Relaxed structures from a DFT study of these cases:
- Cu in place of one Si atom in the top plane of the Si-terminated NiSi2(111) surface
- Cu in place of one Si atom 1.4 Å below the Si-terminated NiSi2(111) surface
- Cu in place of one Si atom 3.0 Å below the Si-terminated NiSi2(111) surface
- Cu in place of one Si atom 4.6 Å below the Si-terminated NiSi2(111) surface

They can include metastable forms, forms that only their symmetry keeps from distorting, and reference structures, such as a clean host or a free molecule. Many lattices were held, and may come from another functional. Learned potentials proposed many of the starting structures, and made any amorphous part.

A slab (1 Cu, 16 Ni and 31 Si atoms), relaxed in rev-vdW-DF2 with the first 16 atoms held:
48
Lattice="7.6835 0 0 -3.8417 6.6541 0 0 0 24.5" pbc="T T F"
Si 0 2.218 5.5
Si 3.842 2.218 5.5
Si -1.921 5.545 5.5
Si 1.921 5.545 5.5
Ni 1.921 1.109 6.284
Ni 5.763 1.109 6.284
Ni 0 4.436 6.284
Ni 3.842 4.436 6.284
Si 0 0 7.068
Si 3.842 0 7.068
Si -1.921 3.327 7.068
Si 1.921 3.327 7.068
Si 1.921 1.109 8.637
Si 5.763 1.109 8.637
Si 0 4.436 8.637
Si 3.842 4.436 8.637
Ni 0 0 9.43
Ni -1.914 3.331 9.413
Ni 1.914 3.331 9.413
Ni 0 6.646 9.413
Si 0 2.219 10.244
Si 3.842 2.218 10.196
Si -1.92 5.544 10.243
Si 1.92 5.544 10.244
Si -1.908 3.334 11.789
Si 1.909 3.334 11.789
Si 0 6.639 11.789
Si -3.842 6.653 11.811
Ni 3.842 2.218 12.493
Ni 0 2.218 12.589
Ni -1.92 5.544 12.589
Ni 1.92 5.544 12.589
Si 1.93 1.114 13.358
Si 5.754 1.114 13.358
Si 0 4.435 13.413
Si 3.842 4.426 13.358
Si 3.842 2.218 14.857
Si 0.001 2.196 15.049
Si -1.938 5.555 15.048
Si 1.94 5.555 15.049
Ni 2.022 1.166 15.627
Ni 5.663 1.166 15.628
Ni 3.843 4.32 15.627
Ni 0.001 4.435 15.692
Cu 0.001 -0.001 16.124
Si -1.918 3.328 16.438
Si 1.92 3.327 16.438
Si 0.001 6.651 16.438

A slab (1 Cu, 16 Ni and 31 Si atoms), relaxed in rev-vdW-DF2 with the first 16 atoms held:
48
Lattice="7.6835 0 0 -3.8417 6.6541 0 0 0 24.5" pbc="T T F"
Si 0 2.218 5.5
Si 3.842 2.218 5.5
Si -1.921 5.545 5.5
Si 1.921 5.545 5.5
Ni 1.921 1.109 6.284
Ni 5.763 1.109 6.284
Ni 0 4.436 6.284
Ni 3.842 4.436 6.284
Si 0 0 7.068
Si 3.842 0 7.068
Si -1.921 3.327 7.068
Si 1.921 3.327 7.068
Si 1.921 1.109 8.637
Si 5.763 1.109 8.637
Si 0 4.436 8.637
Si 3.842 4.436 8.637
Ni 0.014 0.008 9.411
Ni 3.828 0.008 9.411
Ni -1.921 3.327 9.425
Ni 1.921 3.311 9.411
Si 1.921 5.545 10.167
Si -0.008 2.222 10.262
Si 3.85 2.223 10.262
Si -1.921 5.536 10.262
Si 0.007 0.004 11.791
Si 3.835 0.004 11.791
Si -1.921 3.327 11.839
Si 1.921 3.319 11.791
Ni 1.921 5.545 12.413
Ni -0.006 2.221 12.606
Ni 3.848 2.222 12.606
Ni -1.921 5.538 12.606
Si 1.921 1.109 13.373
Si 5.762 1.031 13.451
Si 0.068 4.475 13.451
Si 3.774 4.475 13.452
Cu 1.92 5.545 14.857
Si -0.009 2.222 14.986
Si 3.85 2.223 14.986
Si -1.921 5.535 14.986
Ni 1.92 1.108 15.667
Ni 5.762 1.183 15.771
Ni -0.064 4.398 15.771
Ni 3.905 4.399 15.771
Si 1.92 3.374 16.329
Si 0.041 6.63 16.328
Si 3.8 6.63 16.329
Si -1.921 3.327 16.532

A slab (1 Cu, 16 Ni and 31 Si atoms), relaxed in rev-vdW-DF2 with the first 16 atoms held:
48
Lattice="7.6835 0 0 -3.8417 6.6541 0 0 0 24.5" pbc="T T F"
Si 0 2.218 5.5
Si 3.842 2.218 5.5
Si -1.921 5.545 5.5
Si 1.921 5.545 5.5
Ni 1.921 1.109 6.284
Ni 5.763 1.109 6.284
Ni 0 4.436 6.284
Ni 3.842 4.436 6.284
Si 0 0 7.068
Si 3.842 0 7.068
Si -1.921 3.327 7.068
Si 1.921 3.327 7.068
Si 1.921 1.109 8.637
Si 5.763 1.109 8.637
Si 0 4.436 8.637
Si 3.842 4.436 8.637
Ni 0 0 9.37
Ni 3.842 0.002 9.424
Ni 1.923 3.326 9.424
Ni 5.761 3.326 9.424
Si 0 2.213 10.216
Si -1.925 5.548 10.215
Si 1.925 5.547 10.216
Si 3.842 2.218 10.265
Si -0.001 0 11.716
Si -1.867 3.358 11.84
Si 1.866 3.358 11.84
Si -0.001 6.592 11.84
Ni -0.001 2.124 12.516
Ni -2.003 5.592 12.516
Ni 2.002 5.592 12.516
Ni 3.841 2.218 12.575
Si 1.914 1.106 13.334
Si 5.768 1.105 13.334
Cu -0.002 4.436 13.343
Si 3.841 4.443 13.334
Si 3.841 2.219 14.939
Si 0 2.281 14.872
Si -1.867 5.514 14.872
Si 1.867 5.515 14.872
Ni 1.92 1.109 15.641
Ni 5.762 1.11 15.64
Ni 3.842 4.437 15.641
Ni 0 4.437 15.836
Si -0.001 0 16.297
Si 3.841 0.012 16.389
Si 1.931 3.322 16.388
Si 5.753 3.322 16.389

A slab (1 Cu, 16 Ni and 31 Si atoms), relaxed in rev-vdW-DF2 with the first 16 atoms held:
48
Lattice="7.6835 0 0 -3.8417 6.6541 0 0 0 24.5" pbc="T T F"
Si 0 2.218 5.5
Si 3.842 2.218 5.5
Si -1.921 5.545 5.5
Si 1.921 5.545 5.5
Ni 1.921 1.109 6.284
Ni 5.763 1.109 6.284
Ni 0 4.436 6.284
Ni 3.842 4.436 6.284
Si 0 0 7.068
Si 3.842 0 7.068
Si -1.921 3.327 7.068
Si 1.921 3.327 7.068
Si 1.921 1.109 8.637
Si 5.763 1.109 8.637
Si 0 4.436 8.637
Si 3.842 4.436 8.637
Ni 0 0 9.321
Ni -1.914 3.331 9.418
Ni 1.914 3.331 9.418
Ni 0 6.647 9.418
Si 3.842 2.218 10.208
Si 0 2.156 10.282
Si -1.975 5.576 10.282
Si 1.975 5.576 10.282
Cu 0 0 11.776
Si -1.913 3.331 11.775
Si 1.914 3.331 11.775
Si 0 6.645 11.775
Ni 3.842 2.218 12.536
Ni 0 2.322 12.615
Ni -1.831 5.493 12.615
Ni 1.831 5.493 12.615
Si 1.863 1.076 13.264
Si 5.821 1.075 13.264
Si 3.842 4.503 13.264
Si 0 4.436 13.443
Si 0 2.24 14.948
Si 3.842 2.218 14.871
Si -1.901 5.534 14.948
Si 1.902 5.534 14.948
Ni 1.926 1.112 15.617
Ni 5.758 1.112 15.617
Ni 3.842 4.431 15.617
Ni 0 4.436 15.777
Si 0 0 16.336
Si 3.842 0.03 16.389
Si 1.947 3.312 16.389
Si 5.737 3.312 16.389
